Relaxed crystal structures

CaBiFeO4 (I4mm), relaxed in r2SCAN+U:
{"group": "I4mm", "cell": {"a": 3.845, "c": 12.141}, "sites": [["Ca", "2a", 0, 0, 0], ["Bi", "2a", 0, 0, 0.2855], ["Fe", "2a", 0, 0, 0.6339], ["O", "2a", 0, 0, 0.4622], ["O", "2a", 0, 0, 0.8096], ["O", "4b", 0, 0.5, 0.1345]]}

CaBiFeO4 (Pca21), relaxed in r2SCAN+U:
{"group": "Pca2_1", "cell": {"a": 5.496, "b": 5.573, "c": 12.083}, "sites": [["Fe", "4a", -0.0094, 0.7524, 0], ["Ca", "4a", 0.0282, 0.7687, 0.3768], ["Bi", "4a", 0.9563, 0.7244, 0.6626], ["O", "4a", 0.2486, 0.9899, 0.0251], ["O", "4a", 0.7174, 0.5182, 0.9907], ["O", "4a", 0.942, 0.6655, 0.1913], ["O", "4a", 0.0106, 0.8168, 0.8383]]}

CaBiFeO4 (Pca21), relaxed in r2SCAN+U:
{"group": "Pca2_1", "cell": {"a": 5.449, "b": 13.026, "c": 5.43}, "sites": [["Fe", "4a", 0.0031, 0.2881, 0], ["Ca", "4a", 0.5066, 0.4036, -0.0251], ["Bi", "4a", 0.5451, 0.115, 0.0524], ["O", "4a", 0.9251, 0.4286, 1.0265], ["O", "4a", 0.2731, 0.2879, 0.2288], ["O", "4a", 0.7681, 0.2397, 0.2615], ["O", "4a", 0.1036, -0.057, 0.4346]]}

CaBiFeO4 (Pnma), relaxed in r2SCAN+U:
{"group": "Pnma", "cell": {"a": 11.209, "b": 7.028, "c": 5.384}, "sites": [["Ca", "4a", 0, 0, 0], ["Bi", "4c", 0.2245, 0.25, 0.4935], ["Fe", "4c", 0.4057, 0.25, 0.935], ["O", "4c", 0.0564, 0.25, 0.7295], ["O", "4c", 0.4169, 0.25, 0.2765], ["O", "8d", 0.173, 0.5524, 0.2548]]}

CaBiFeO4 (P21/c), relaxed in r2SCAN+U:
{"group": "P2_1/c", "cell": {"a": 5.419, "b": 11.184, "c": 8.729, "beta": 125.39}, "sites": [["Ca", "2a", 0, 0, 0], ["Ca", "2d", 0.5, 0, 0.5], ["Bi", "4e", 0.2507, 0.2185, 0.7619], ["Fe", "4e", 0.3281, 0.5922, 0.2652], ["O", "4e", 0.0312, 0.0798, 0.2591], ["O", "4e", 0.314, 0.1602, 0.0217], ["O", "4e", 0.3431, 0.6756, 0.0797], ["O", "4e", 0.4934, 0.058, 0.7597]]}

CaBiFeO4 (Pc), relaxed in r2SCAN+U:
{"group": "Pc", "cell": {"a": 20.516, "b": 5.456, "c": 5.435, "beta": 99.7}, "sites": [["Bi", "2a", 0.0777, 0.2205, 0.039], ["Bi", "2a", 0.418, 0.2408, 0.7464], ["Bi", "2a", 0.9167, 0.2764, 0.4795], ["Ca", "2a", 0.2308, 0.2162, 0.5654], ["Ca", "2a", 0.613, 0.2368, 0.814], ["Ca", "2a", 0.7828, 0.2221, 0.9708], ["Fe", "2a", 0.3115, 0.2686, 0.1314], ["Fe", "2a", 0.5094, 0.2586, 0.2536], ["Fe", "2a", 0.6954, 0.2503, 0.3841], ["O", "2a", 0.0568, 0.1397, 0.4001], ["O", "2a", 0.1754, 0.1713, 0.1293], ["O", "2a", 0.3052, 1.0001, 0.8746], ["O", "2a", 0.2826, 0.5065, 0.3561], ["O", "2a", 0.4064, 0.3325, 0.1612], ["O", "2a", 0.4856, 0.9597, 0.0186], ["O", "2a", 0.5134, 0.5838, 0.4146], ["O", "2a", 0.6015, 0.198, 0.3412], ["O", "2a", 0.7095, 0.9663, 0.1739], ["O", "2a", 0.7001, 0.5405, 0.5947], ["O", "2a", 0.8188, 0.2061, 0.4465], ["O", "2a", 0.9041, 0.3505, 0.085]]}

CaBiFeO4 (P212121), relaxed in r2SCAN+U:
{"group": "P2_12_12_1", "cell": {"a": 5.462, "b": 5.584, "c": 12.255}, "sites": [["Fe", "4a", 0.0092, 0.0058, 0.999], ["Bi", "4a", 0.0206, 0.0596, 0.3548], ["Ca", "4a", 0.9866, 0.9473, 0.6435], ["O", "4a", 0.2263, 0.2876, 0.0204], ["O", "4a", 0.8217, 0.6954, 0.9828], ["O", "4a", 0.939, 0.9581, 0.1633], ["O", "4a", 0.093, 0.0179, 0.8286]]}

CaBiFeO4 (Pna21), relaxed in r2SCAN+U:
{"group": "Pna2_1", "cell": {"a": 11.228, "b": 5.41, "c": 7.073}, "sites": [["Ca", "4a", 0.0005, -0.0012, 0], ["Bi", "4a", 0.2182, 0.4856, 0.2676], ["Fe", "4a", 0.4069, 0.9368, 0.2442], ["O", "4a", 0.0569, 0.7307, 0.2553], ["O", "4a", 0.4182, 0.2756, 0.2515], ["O", "4a", 0.1605, 0.2891, 0.5254], ["O", "4a", 0.1752, 0.244, 0.93]]}

CaBiFeO4 (Pmc21), relaxed in r2SCAN+U:
{"group": "Pmc2_1", "cell": {"a": 12.28, "b": 5.471, "c": 5.611}, "sites": [["Ca", "4c", 0.2101, 0.2321, 0], ["Bi", "2a", 0, 0.2166, 0.4448], ["Bi", "2b", 0.5, 0.2316, 0.8929], ["Fe", "4c", 0.3403, 0.2652, 0.4464], ["O", "2a", 0, 0.165, 0.0556], ["O", "2b", 0.5, 0.3463, 0.4709], ["O", "4c", 0.1773, 0.1682, 0.4065], ["O", "4c", 0.3105, 0.455, 0.7358], ["O", "4c", 0.3698, 0.0431, 0.1499]]}

CaBiFeO4 (Pbca), relaxed in r2SCAN+U:
{"group": "Pbca", "cell": {"a": 5.543, "b": 15.969, "c": 10.093}, "sites": [["Ca", "8c", 0.0721, 0.2387, 0.132], ["Bi", "8c", 0.1714, 0.0687, 0.355], ["Fe", "8c", 0.0346, 0.6183, 0.662], ["O", "8c", 0.0337, 0.502, 0.6737], ["O", "8c", 0.1414, 0.6486, 0.2223], ["O", "8c", 0.1725, 0.6694, 0.5129], ["O", "8c", 0.2313, 0.6652, 0.7978]]}

CaBiGaO4 (Pbca), no spin, relaxed in r2SCAN+U:
{"group": "Pbca", "cell": {"a": 5.498, "b": 15.893, "c": 10.04}, "sites": [["Ca", "8c", 0.0729, 0.238, 0.1317], ["Bi", "8c", 0.1732, 0.0668, 0.3573], ["Ga", "8c", 0.0379, 0.6182, 0.664], ["O", "8c", 0.0383, 0.5037, 0.6725], ["O", "8c", 0.1397, 0.6468, 0.2231], ["O", "8c", 0.1683, 0.6682, 0.5152], ["O", "8c", 0.2346, 0.6652, 0.7995]]}

CaBiGaO4 (P21/c), no spin, relaxed in r2SCAN+U:
{"group": "P2_1/c", "cell": {"a": 5.352, "b": 11.121, "c": 8.738, "beta": 124.86}, "sites": [["Ca", "2a", 0, 0, 0], ["Ca", "2d", 0.5, 0, 0.5], ["Bi", "4e", 0.2506, 0.2168, 0.7645], ["Ga", "4e", 0.3295, 0.592, 0.2646], ["O", "4e", 0.0256, 0.0769, 0.2593], ["O", "4e", 0.3229, 0.1613, 0.0273], ["O", "4e", 0.3429, 0.676, 0.0835], ["O", "4e", 0.4949, 0.0572, 0.76]]}
